Relaxed structures: bilayer Zr2PS2

The layers stand free in vacuum.

One layer alone (1 P, 2 S and 2 Zr atoms), relaxed in r2SCAN+rVV10:
5
Lattice="3.6805 0 0 -1.8402 3.1874 0 0 0 29.16" pbc="T T F"
S 0 2.125 16.052
Zr 1.84 1.062 17.489
P 0 0 19.057
Zr 0 2.125 20.624
S 1.84 1.062 22.063
